Relaxed crystal structures

KNaSi2 (I41/acd), relaxed in r2SCAN:
{"group": "I4_1/acd", "origin": 1, "cell": {"a": 10.035, "c": 16.818}, "sites": [["Na", "16e", 0.25, 0.1401, 0.125], ["K", "16f", 0.3847, 0.3847, 0.25], ["Si", "32g", 0.1016, 0.0655, 0.9496]]}

CsKSi2 (I41/acd), relaxed in r2SCAN:
{"group": "I4_1/acd", "origin": 1, "cell": {"a": 11.303, "c": 17.274}, "sites": [["Cs", "16e", 0.25, 0.1459, 0.125], ["K", "16f", 0.3742, 0.3742, 0.25], ["Si", "32g", 0.0897, 0.0586, 0.9509]]}

CsKSi2 (P23), relaxed in r2SCAN:
{"group": "P23", "cell": {"a": 13.151}, "sites": [["K", "4e", 0.3376, 0.3376, 0.3376], ["K", "12j", 0.334, 0.1356, 0.0678], ["Cs", "4e", 0.8296, 0.8296, 0.8296], ["Cs", "12j", 0.6435, 0.8396, 0.5628], ["Si", "4e", 0.0649, 0.0649, 0.0649], ["Si", "4e", 0.5648, 0.5648, 0.5648], ["Si", "12j", 0.0607, 0.2999, 0.43], ["Si", "12j", 0.8285, 0.5596, 0.9305]]}

RbKSi2 (P23), relaxed in r2SCAN:
{"group": "P23", "cell": {"a": 12.865}, "sites": [["K", "4e", 0.3355, 0.3355, 0.3355], ["K", "12j", 0.3349, 0.1384, 0.067], ["Rb", "4e", 0.8318, 0.8318, 0.8318], ["Rb", "12j", 0.6425, 0.8384, 0.5635], ["Si", "4e", 0.0663, 0.0663, 0.0663], ["Si", "4e", 0.5663, 0.5663, 0.5663], ["Si", "12j", 0.0616, 0.3084, 0.4283], ["Si", "12j", 0.8228, 0.561, 0.9287]]}

CsKGe2 (P23), relaxed in r2SCAN:
{"group": "P23", "cell": {"a": 13.313}, "sites": [["K", "4e", 0.338, 0.338, 0.338], ["K", "12j", 0.3343, 0.134, 0.0682], ["Cs", "4e", 0.8294, 0.8294, 0.8294], ["Cs", "12j", 0.643, 0.8396, 0.5624], ["Ge", "4e", 0.0683, 0.0683, 0.0683], ["Ge", "4e", 0.5681, 0.5681, 0.5681], ["Ge", "12j", 0.0636, 0.304, 0.4256], ["Ge", "12j", 0.8307, 0.5619, 0.9264]]}

CsKSi2 (R3), relaxed in r2SCAN:
{"group": "R3", "cell": {"a": 18.588, "c": 22.888}, "sites": [["K", "3a", 0, 0, 0.3376], ["K", "9b", 0.7854, 0.8972, 0.0497], ["K", "9b", 0.151, 0.1127, 0.1795], ["K", "9b", 0.7955, 0.7985, 0.8643], ["K", "9b", 0.7518, 0.9771, 0.9076], ["K", "9b", 0.284, 0.1072, 0.0441], ["Cs", "3a", 0, 0, 0.8266], ["Cs", "9b", 0.4376, 0.2189, 0.8898], ["Cs", "9b", 0.9574, 0.1174, 0.6803], ["Cs", "9b", 0.3288, 0.4652, 0.0267], ["Cs", "9b", 0.1449, 0.7772, 0.2092], ["Cs", "9b", 0.5659, 0.6464, 0.0798], ["Si", "3a", 0, 0, 0.0624], ["Si", "9b", 0.0866, 0.0423, 0.9756], ["Si", "3a", 0, 0, 0.563], ["Si", "9b", 0.753, 0.3758, 0.8109], ["Si", "9b", 0.8035, 0.836, 0.2656], ["Si", "9b", 0.9201, 0.5977, 0.0207], ["Si", "9b", 0.0077, 0.3713, 0.9361], ["Si", "9b", 0.2838, 0.2102, 0.7742], ["Si", "9b", 0.0607, 0.8408, 0.7684], ["Si", "9b", 0.9921, 0.2458, 0.181], ["Si", "9b", 0.2358, 0.8608, 0.9328], ["Si", "9b", 0.7167, 0.0391, 0.1098]]}

RbKSi2 (P-42c), relaxed in r2SCAN:
{"group": "P-42c", "cell": {"a": 12.859, "c": 12.856}, "sites": [["Rb", "8n", 0.8279, 0.3316, 0.0828], ["Rb", "8n", 0.6407, 0.0634, 0.0859], ["K", "8n", 0.838, 0.1362, 0.8164], ["K", "8n", 0.565, 0.3382, 0.8885], ["Si", "8n", 0.5661, 0.0665, 0.8163], ["Si", "8n", 0.5585, 0.3215, 0.1761], ["Si", "8n", 0.9282, 0.0611, 0.0657], ["Si", "8n", 0.8097, 0.4261, 0.8086]]}

RbKSi2 (I41/acd), relaxed in r2SCAN:
{"group": "I4_1/acd", "origin": 1, "cell": {"a": 10.873, "c": 17.327}, "sites": [["Rb", "16e", 0.25, 0.1446, 0.125], ["K", "16f", 0.3757, 0.3757, 0.25], ["Si", "32g", 0.0935, 0.061, 0.9511]]}
